Relaxed structures: Fm-3m ThN(111) on F-43m GaN(110)

5 cells of ThN(111) on 4 of GaN(110), with [1-21] along [1-10]; the film is strained by +0.6% and −1.4% in the plane and +0.4% along its normal. The learned potential PET-MAD placed the film on the substrate, for up to three pairs of terminations. DFT then relaxed up to 6 Å on each side of the interface, with the rest of the substrate held and the rest of the film rigid, and the same atoms of each slab alone.

The interface (48 Ga, 68 N and 20 Th atoms), relaxed in r2SCAN+rVV10:
136
Lattice="-6.359 0 0 -3.1795 -8.993 0 0 0 43.2" pbc="T T F"
N -6.356 -5.631 6.822
N -3.177 -5.631 6.822
N -6.356 -1.135 6.822
N -3.177 -1.135 6.822
Ga -7.947 -6.527 7.05
Ga -4.767 -6.527 7.05
Ga -4.767 -2.031 7.05
Ga -1.588 -2.031 7.05
Ga -6.357 -8.978 8.38
Ga -3.178 -8.978 8.38
N -7.947 -7.877 8.419
N -4.768 -7.877 8.419
Ga -6.357 -4.481 8.38
Ga -3.178 -4.481 8.38
N -4.768 -3.381 8.419
N -1.588 -3.381 8.419
Ga -7.948 -6.735 10.031
Ga -4.768 -6.735 10.031
N -6.358 -5.611 10.004
N -3.179 -5.611 10.004
Ga -4.768 -2.239 10.031
Ga -1.589 -2.239 10.031
N -6.358 -1.115 10.004
N -3.179 -1.115 10.004
N -7.949 -7.869 11.597
N -4.769 -7.869 11.597
Ga -6.359 -4.497 11.597
Ga -3.18 -4.497 11.597
N -4.769 -3.372 11.597
N -1.59 -3.372 11.597
Ga -3.179 0 11.597
Ga 0 0 11.597
Ga -7.949 -6.745 13.187
Ga -4.769 -6.745 13.187
N -6.359 -5.621 13.187
N -3.179 -5.621 13.187
Ga -4.769 -2.248 13.187
Ga -1.59 -2.248 13.187
N -6.359 -1.124 13.187
N -3.179 -1.124 13.187
N -7.949 -7.869 14.777
N -4.769 -7.869 14.777
Ga -6.359 -4.497 14.777
Ga -3.18 -4.497 14.777
N -4.769 -3.372 14.777
N -1.59 -3.372 14.777
Ga -3.179 0 14.777
Ga 0 0 14.777
Ga -7.949 -6.745 16.366
Ga -4.769 -6.745 16.366
N -6.359 -5.621 16.366
N -3.179 -5.621 16.366
Ga -4.769 -2.248 16.366
Ga -1.59 -2.248 16.366
N -6.359 -1.124 16.366
N -3.179 -1.124 16.366
N -7.949 -7.869 17.956
N -4.769 -7.869 17.956
Ga -6.359 -4.497 17.956
Ga -3.18 -4.497 17.956
N -4.769 -3.372 17.956
N -1.59 -3.372 17.956
Ga -3.179 0 17.956
Ga 0 0 17.956
Ga -7.947 -6.745 19.541
N -6.359 -5.625 19.536
N -3.176 -5.625 19.54
Ga -4.767 -2.24 19.522
N -6.363 -1.127 19.533
N -3.173 -1.124 19.54
Ga -4.768 -6.741 19.553
Ga -1.589 -2.259 19.567
Ga -6.346 -8.978 21.117
Ga -3.184 -8.979 21.104
N -7.946 -7.864 21.129
Ga -6.348 -4.505 21.121
Ga -3.187 -4.508 21.131
N -4.766 -3.382 21.08
N -4.764 -7.855 21.161
N -1.589 -3.393 21.174
Ga -4.761 -2.221 22.622
N -6.375 -1.145 22.645
Ga -7.949 -6.729 22.728
N -6.337 -5.641 22.699
N -3.196 -5.629 22.724
N -3.153 -1.137 22.668
Ga -4.763 -6.804 22.813
Ga -1.585 -2.294 22.805
N -4.761 -3.27 24.179
N -7.957 -7.843 24.273
Ga -6.261 -4.546 24.286
Ga -3.252 -4.525 24.326
Ga -6.301 -0.117 24.255
Ga -3.263 -0.117 24.299
N -4.769 -7.924 24.513
N -1.557 -3.329 24.526
Th -4.844 -2.682 26.416
Th -8.052 -7.957 26.581
Th -4.798 -6.389 26.551
Th -7.901 -4.436 26.726
Th -1.579 -0.91 26.674
N -5.884 -8.133 27.981
N -5.719 -4.472 28.023
N -2.791 -2.643 27.975
N -5.739 -0.897 28.027
N -2.72 -6.227 28.057
Th -3.727 -8.078 29.543
Th -6.892 -6.265 29.543
Th -3.737 -4.47 29.529
Th -6.887 -2.677 29.541
Th -3.743 -0.873 29.517
N -7.97 -8.054 31.088
N -4.788 -6.3 31.098
N -1.62 -4.456 31.114
N -4.791 -2.675 31.083
N -1.612 -0.883 31.104
Th -5.859 -8.073 32.541
Th -2.68 -6.274 32.541
Th -5.859 -4.476 32.541
Th -2.68 -2.677 32.541
Th -5.859 -0.879 32.541
N -3.748 -8.069 33.796
N -6.928 -6.27 33.796
N -3.748 -4.471 33.796
N -6.928 -2.673 33.796
N -3.748 -0.874 33.796
Th -7.954 -8.074 35.667
Th -4.774 -6.276 35.667
Th -1.595 -4.477 35.667
Th -4.774 -2.679 35.667
Th -1.595 -0.88 35.667
N -5.857 -8.074 36.445
N -2.677 -6.275 36.445
N -5.857 -4.476 36.445
N -2.677 -2.678 36.445
N -5.857 -0.879 36.445

The strained slab of Fm-3m ThN(111) alone (20 N and 20 Th atoms), relaxed in r2SCAN+rVV10:
40
Lattice="-6.359 0 0 -3.1795 -8.993 0 0 0 23.04" pbc="T T F"
Th -7.962 -8.075 6.593
Th -4.782 -6.277 6.593
Th -1.603 -4.478 6.593
Th -4.782 -2.679 6.593
Th -1.603 -0.881 6.593
N -5.804 -8.068 7.986
N -2.625 -6.27 7.986
N -5.804 -4.471 7.986
N -2.625 -2.672 7.986
N -5.804 -0.874 7.986
Th -3.704 -8.069 9.475
Th -6.883 -6.27 9.475
Th -3.704 -4.471 9.475
Th -6.883 -2.673 9.475
Th -3.704 -0.874 9.475
N -7.939 -8.069 11.021
N -4.76 -6.271 11.021
N -7.939 -4.472 11.021
N -4.76 -2.674 11.021
N -1.581 -0.875 11.021
Th -5.824 -8.07 12.488
Th -2.644 -6.272 12.488
Th -5.824 -4.473 12.488
Th -2.644 -2.674 12.488
Th -5.824 -0.876 12.488
N -3.713 -8.066 13.743
N -6.892 -6.267 13.743
N -3.713 -4.468 13.743
N -6.892 -2.67 13.743
N -3.713 -0.871 13.743
Th -7.918 -8.072 15.615
Th -4.739 -6.273 15.615
Th -7.918 -4.474 15.615
Th -4.739 -2.676 15.615
Th -1.559 -0.877 15.615
N -5.821 -8.071 16.392
N -2.642 -6.272 16.392
N -5.821 -4.474 16.392
N -2.642 -2.675 16.392
N -5.821 -0.876 16.392

The interface (48 Ga, 68 N and 20 Th atoms), relaxed in r2SCAN+rVV10:
136
Lattice="-6.359 0 0 -3.1795 -8.993 0 0 0 43.2" pbc="T T F"
N -6.356 -5.631 7.082
N -3.177 -5.631 7.082
N -6.356 -1.135 7.082
N -3.177 -1.135 7.082
Ga -7.947 -6.527 7.31
Ga -4.767 -6.527 7.31
Ga -4.767 -2.031 7.31
Ga -1.588 -2.031 7.31
Ga -6.357 -8.978 8.64
Ga -3.178 -8.978 8.64
Ga -6.357 -4.481 8.64
Ga -3.178 -4.481 8.64
N -7.947 -7.877 8.68
N -4.768 -7.877 8.68
N -4.768 -3.381 8.68
N -1.588 -3.381 8.68
Ga -7.948 -6.735 10.292
Ga -4.768 -6.735 10.292
N -6.358 -5.611 10.265
N -3.179 -5.611 10.265
Ga -4.768 -2.239 10.292
Ga -1.589 -2.239 10.292
N -6.358 -1.115 10.265
N -3.179 -1.115 10.265
N -7.949 -7.869 11.858
N -4.769 -7.869 11.858
Ga -6.359 -4.497 11.858
Ga -3.18 -4.497 11.858
N -4.769 -3.372 11.858
N -1.59 -3.372 11.858
Ga -3.179 0 11.858
Ga 0 0 11.858
Ga -7.949 -6.745 13.448
Ga -4.769 -6.745 13.448
N -6.359 -5.621 13.448
N -3.179 -5.621 13.448
Ga -4.769 -2.248 13.448
Ga -1.59 -2.248 13.448
N -6.359 -1.124 13.448
N -3.179 -1.124 13.448
N -7.949 -7.869 15.037
N -4.769 -7.869 15.037
Ga -6.359 -4.497 15.037
Ga -3.18 -4.497 15.037
N -4.769 -3.372 15.037
N -1.59 -3.372 15.037
Ga -3.179 0 15.037
Ga 0 0 15.037
Ga -7.949 -6.745 16.627
Ga -4.769 -6.745 16.627
N -6.359 -5.621 16.627
N -3.179 -5.621 16.627
Ga -4.769 -2.248 16.627
Ga -1.59 -2.248 16.627
N -6.359 -1.124 16.627
N -3.179 -1.124 16.627
N -7.949 -7.869 18.217
N -4.769 -7.869 18.217
Ga -6.359 -4.497 18.217
Ga -3.18 -4.497 18.217
N -4.769 -3.372 18.217
N -1.59 -3.372 18.217
Ga -3.179 0 18.217
Ga 0 0 18.217
Ga -7.95 -6.743 19.81
Ga -4.769 -6.744 19.802
N -6.359 -5.621 19.811
N -3.18 -5.625 19.792
Ga -4.769 -2.253 19.812
Ga -1.587 -2.245 19.799
N -6.355 -1.123 19.805
N -3.181 -1.127 19.792
Ga -6.363 -8.979 21.359
Ga -3.179 -8.988 21.386
N -7.949 -7.858 21.412
N -4.771 -7.865 21.383
Ga -6.358 -4.494 21.394
Ga -3.172 -4.497 21.366
N -4.765 -3.38 21.403
N -1.586 -3.371 21.38
N -3.169 -5.66 22.926
N -3.196 -1.118 22.919
Ga -7.928 -6.755 23.038
Ga -4.769 -6.749 22.995
N -6.353 -5.614 23.016
Ga -4.749 -2.26 23.02
Ga -1.623 -2.232 22.968
N -6.351 -1.149 22.968
Ga -3.23 -4.511 24.434
Ga -9.48 -8.959 24.466
Ga -6.333 -8.986 24.462
N -4.751 -7.888 24.517
Ga -6.363 -4.331 24.47
N -1.668 -3.36 24.515
N -4.736 -3.345 24.616
N -7.896 -7.826 24.693
N -3.527 -5.698 26.091
N -2.883 -0.992 26.078
N -6.432 -0.752 26.268
N -6.55 -4.585 26.428
Th -1.422 -2.487 26.805
Th -4.553 -7.848 26.906
Th -7.863 -6.261 26.861
Th -4.54 -4.09 27.211
Th -4.54 -0.676 27.457
N -6.555 -7.769 27.908
N -2.771 -7.79 28.784
N -2.369 -4.228 28.805
N -5.263 -5.618 28.977
N -5.463 -2.486 28.956
N -2.167 -0.924 29.052
Th -6.544 -7.771 30.178
Th -3.37 -5.99 30.232
Th -6.592 -4.199 30.22
Th -3.364 -2.416 30.312
Th -0.231 -0.597 30.278
N -4.437 -7.798 31.779
N -7.616 -6 31.779
N -4.437 -4.201 31.779
N -1.257 -2.402 31.779
N -4.437 -0.604 31.779
Th -8.684 -7.801 33.272
Th -5.505 -6.002 33.272
Th -2.325 -4.203 33.272
Th -5.505 -2.405 33.272
Th -2.325 -0.606 33.272
N -6.568 -7.798 34.759
N -3.388 -6 34.759
N -6.568 -4.201 34.759
N -3.388 -2.402 34.759
N -6.568 -0.604 34.759
Th -4.431 -7.801 36.132
Th -7.611 -6.003 36.132
Th -4.431 -4.204 36.132
Th -1.252 -2.405 36.132
Th -4.431 -0.607 36.132

The strained slab of Fm-3m ThN(111) alone (20 N and 20 Th atoms), relaxed in r2SCAN+rVV10:
40
Lattice="-6.359 0 0 -3.1795 -8.993 0 0 0 23.04" pbc="T T F"
N -6.552 -7.528 6.616
N -3.373 -5.73 6.616
N -6.552 -3.931 6.615
N -3.373 -2.133 6.616
N -0.193 -0.334 6.616
Th -4.456 -7.528 7.34
Th -7.636 -5.73 7.34
Th -4.456 -3.931 7.339
Th -1.277 -2.133 7.34
Th -4.456 -0.334 7.34
N -8.637 -7.529 9.249
N -5.458 -5.731 9.248
N -2.278 -3.932 9.248
N -5.458 -2.134 9.248
N -2.278 -0.335 9.248
Th -6.536 -7.529 10.546
Th -3.357 -5.731 10.546
Th -6.536 -3.932 10.546
Th -3.357 -2.134 10.546
Th -0.177 -0.335 10.546
N -4.416 -7.53 12.038
N -7.595 -5.731 12.038
N -4.416 -3.933 12.038
N -1.236 -2.134 12.038
N -4.416 -0.335 12.038
Th -8.663 -7.532 13.531
Th -5.484 -5.734 13.531
Th -2.304 -3.935 13.531
Th -5.484 -2.136 13.531
Th -2.304 -0.338 13.531
N -6.547 -7.53 15.018
N -3.367 -5.731 15.018
N -6.547 -3.933 15.018
N -3.367 -2.134 15.018
N -0.188 -0.336 15.018
Th -4.41 -7.533 16.391
Th -7.59 -5.734 16.391
Th -4.41 -3.936 16.391
Th -1.231 -2.137 16.391
Th -4.41 -0.338 16.391
